Relaxed structures from a DFT study of these cases:
- the reaction CoCl2* + NH3(g) → CoCl2(NH3)* at the added Co atom (originally bonded to 3 Co) on Co(0001) with an adatom
- the reaction CoCl2(NH3)* → CoCl2(NH3)(g) at the added Co atom (originally bonded to 3 Co) on Co(0001) with an adatom
- the reaction Co* + 2 HCl(g) + NH3(g) → CoCl2(NH3)(g) + H2(g) at the added Co atom (originally bonded to 3 Co) on Co(0001) with an adatom
- the etch reaction Co(s) + 2 HCl(g) + NH3(g) → CoCl2(NH3)(g) + H2(g) of bulk Co (P63/mmc)
- the added Co atom (originally bonded to 3 Co) carrying 2 Cl on Co(0001) with an adatom
- the added Co atom (originally bonded to 3 Co) carrying 2 Cl and 1 NH3 on Co(0001) with an adatom

They can include metastable forms and reference structures, such as a clean host or a free molecule. Learned potentials proposed many of the starting structures, and made any amorphous part.

A slab (Cl2Co76H3N, net moment 133.3 μB), relaxed in r2SCAN+rVV10 with the first 25 atoms held:
82
Lattice="12.3167 0 0 6.1583 10.6666 0 0 0 25" pbc="T T F"
Co 0 0 6
Co 2.463 0 6
Co 4.927 0 6
Co 7.39 0 6
Co 9.853 0 6
Co 1.232 2.133 6
Co 3.695 2.133 6
Co 6.158 2.133 6
Co 8.622 2.133 6
Co 11.085 2.133 6
Co 2.463 4.267 6
Co 4.927 4.267 6
Co 7.39 4.267 6
Co 9.853 4.267 6
Co 12.317 4.267 6
Co 3.695 6.4 6
Co 6.158 6.4 6
Co 8.622 6.4 6
Co 11.085 6.4 6
Co 13.548 6.4 6
Co 4.927 8.533 6
Co 7.39 8.533 6
Co 9.853 8.533 6
Co 12.317 8.533 6
Co 14.78 8.533 6
Co 9.834 1.436 7.939
Co 12.334 1.43 7.941
Co 3.709 3.56 7.949
Co 11.111 3.565 7.895
Co 4.95 5.711 7.943
Co 7.375 5.693 7.929
Co 8.625 7.845 7.893
Co 13.534 7.796 7.931
Co 16.031 7.83 7.934
Co 12.32 9.921 7.948
Co 9.871 9.981 7.942
Co 14.778 9.961 7.926
Co 17.259 9.969 7.935
Co 2.503 1.443 7.951
Co 4.935 1.434 7.959
Co 7.404 1.401 7.977
Co 8.607 3.544 7.976
Co 6.164 3.567 7.969
Co 13.557 3.552 7.965
Co 9.856 5.691 7.958
Co 12.303 5.683 8.013
Co 14.778 5.694 7.952
Co 6.172 7.818 7.968
Co 11.081 7.775 7.983
Co 7.427 9.972 7.967
Co 9.905 4.207 9.844
Co 2.446 0.015 9.938
Co 9.839 -0.001 9.873
Co 1.247 2.119 9.916
Co 3.679 2.12 9.946
Co 6.142 2.128 9.909
Co 11.078 2.108 9.873
Co 2.491 4.249 9.888
Co 4.898 4.291 9.911
Co 3.716 6.402 9.888
Co 8.594 6.478 9.886
Co 4.938 8.52 9.905
Co 7.353 8.544 9.949
Co 9.837 8.546 9.902
Co 14.767 8.531 9.868
Co 12.281 8.557 9.906
Co 13.537 10.648 9.914
Co 11.068 10.662 9.917
Co 18.468 10.665 9.913
Co 12.327 4.22 10.008
Co 7.387 4.286 10.047
Co 6.168 6.394 10.014
Co 13.563 6.436 9.97
Co 8.605 2.106 10.069
Co 10.985 6.396 10.157
Co 8.96 5.166 11.668
Cl 12.503 5.666 11.894
Cl 7.746 3.085 12.13
N 9.562 5.651 13.553
H 9.677 6.658 13.622
H 10.477 5.239 13.719
H 8.938 5.349 14.295

A slab (Cl2Co76H3N, net moment 133.1 μB), relaxed in r2SCAN+rVV10 with the first 25 atoms held:
82
Lattice="12.3167 0 0 6.1583 10.6666 0 0 0 25" pbc="T T F"
Co 0 0 6
Co 2.463 0 6
Co 4.927 0 6
Co 7.39 0 6
Co 9.853 0 6
Co 1.232 2.133 6
Co 3.695 2.133 6
Co 6.158 2.133 6
Co 8.622 2.133 6
Co 11.085 2.133 6
Co 2.463 4.267 6
Co 4.927 4.267 6
Co 7.39 4.267 6
Co 9.853 4.267 6
Co 12.317 4.267 6
Co 3.695 6.4 6
Co 6.158 6.4 6
Co 8.622 6.4 6
Co 11.085 6.4 6
Co 13.548 6.4 6
Co 4.927 8.533 6
Co 7.39 8.533 6
Co 9.853 8.533 6
Co 12.317 8.533 6
Co 14.78 8.533 6
Co 2.492 1.416 7.943
Co 7.387 1.412 7.937
Co 9.876 1.421 7.926
Co 12.331 1.412 7.922
Co 3.698 3.575 7.945
Co 6.165 3.584 7.945
Co 8.605 3.553 7.934
Co 4.94 5.688 7.946
Co 9.853 5.703 7.946
Co 12.325 5.667 7.943
Co 14.803 5.695 7.921
Co 6.183 7.818 7.938
Co 11.089 7.844 7.894
Co 13.556 7.813 7.944
Co 4.935 1.409 7.95
Co 11.118 3.569 7.976
Co 13.547 3.558 7.976
Co 8.62 7.798 7.953
Co 16.018 7.847 7.962
Co 7.409 9.958 7.955
Co 9.886 9.975 7.952
Co 12.315 9.969 7.966
Co 14.801 9.978 7.954
Co 17.264 9.977 7.961
Co 7.399 5.689 8.076
Co 9.844 4.208 9.841
Co 11.132 6.458 9.85
Co 1.236 2.111 9.885
Co 3.706 2.136 9.913
Co 6.151 2.13 9.892
Co 8.619 2.087 9.868
Co 11.081 2.098 9.877
Co 4.924 4.259 9.908
Co 14.765 4.265 9.892
Co 6.095 6.431 9.92
Co 13.541 6.394 9.894
Co 15.99 6.396 9.896
Co 7.412 8.527 9.922
Co 9.85 8.536 9.892
Co 14.756 8.548 9.914
Co 17.246 8.546 9.914
Co 12.311 8.556 9.907
Co 8.634 10.634 9.931
Co 15.996 10.633 9.941
Co 6.157 10.65 9.915
Co 13.518 10.65 9.944
Co 4.915 0 10.001
Co 7.369 4.253 10.059
Co 8.641 6.397 10.111
Co 12.323 4.269 10.247
Co 10.629 5.368 11.797
Cl 8.243 5.117 12.1
Cl 12.246 3.987 12.546
H 11.397 7.598 12.918
H 9.767 7.546 12.977
N 10.607 6.988 13.108
H 10.653 6.713 14.085

A slab (Cl2Co76H3N, net moment 133.2 μB), relaxed in r2SCAN+rVV10 with the first 25 atoms held:
82
Lattice="12.3167 0 0 6.1583 10.6666 0 0 0 25" pbc="T T F"
Co 0 0 6
Co 2.463 0 6
Co 4.927 0 6
Co 7.39 0 6
Co 9.853 0 6
Co 1.232 2.133 6
Co 3.695 2.133 6
Co 6.158 2.133 6
Co 8.622 2.133 6
Co 11.085 2.133 6
Co 2.463 4.267 6
Co 4.927 4.267 6
Co 7.39 4.267 6
Co 9.853 4.267 6
Co 12.317 4.267 6
Co 3.695 6.4 6
Co 6.158 6.4 6
Co 8.622 6.4 6
Co 11.085 6.4 6
Co 13.548 6.4 6
Co 4.927 8.533 6
Co 7.39 8.533 6
Co 9.853 8.533 6
Co 12.317 8.533 6
Co 14.78 8.533 6
Co 2.463 1.413 7.935
Co 4.92 1.408 7.944
Co 7.382 1.413 7.93
Co 9.847 1.391 7.947
Co 12.299 1.404 7.915
Co 11.086 3.535 7.929
Co 3.686 3.572 7.932
Co 6.169 3.557 7.936
Co 4.928 5.684 7.897
Co 6.15 7.808 7.949
Co 8.628 7.809 7.935
Co 11.079 7.837 7.88
Co 13.533 7.805 7.936
Co 16.018 7.819 7.938
Co 7.382 9.967 7.946
Co 14.777 9.951 7.945
Co 8.616 3.534 7.966
Co 13.542 3.54 7.965
Co 7.391 5.68 8
Co 9.847 5.687 7.981
Co 12.318 5.687 7.975
Co 14.78 5.682 8.008
Co 17.216 9.949 7.96
Co 9.859 9.974 7.957
Co 12.29 9.973 7.952
Co 12.305 0.01 9.912
Co 1.235 2.078 9.865
Co 3.714 2.135 9.887
Co 6.149 2.142 9.899
Co 8.623 2.077 9.892
Co 11.087 2.145 9.908
Co 4.923 4.292 9.872
Co 3.728 6.442 9.893
Co 6.133 6.429 9.898
Co 11.09 6.512 9.862
Co 7.396 8.544 9.901
Co 9.856 8.559 9.893
Co 12.329 8.561 9.89
Co 14.789 8.552 9.897
Co 8.652 10.648 9.933
Co 13.538 10.655 9.931
Co 4.935 0.009 10.013
Co 9.853 0.015 9.981
Co 2.455 4.25 10.02
Co 9.861 4.244 10.009
Co 7.394 4.261 10.012
Co 12.307 4.259 9.996
Co 17.257 8.588 9.95
Co 8.596 6.424 10.052
Co 13.584 6.422 10.057
Co 11.092 5.291 11.764
Cl 8.62 4.979 12.021
Cl 13.57 4.978 12.021
H 10.274 7.333 13.131
H 11.905 7.362 13.056
N 11.106 6.757 13.221
H 11.157 6.432 14.183
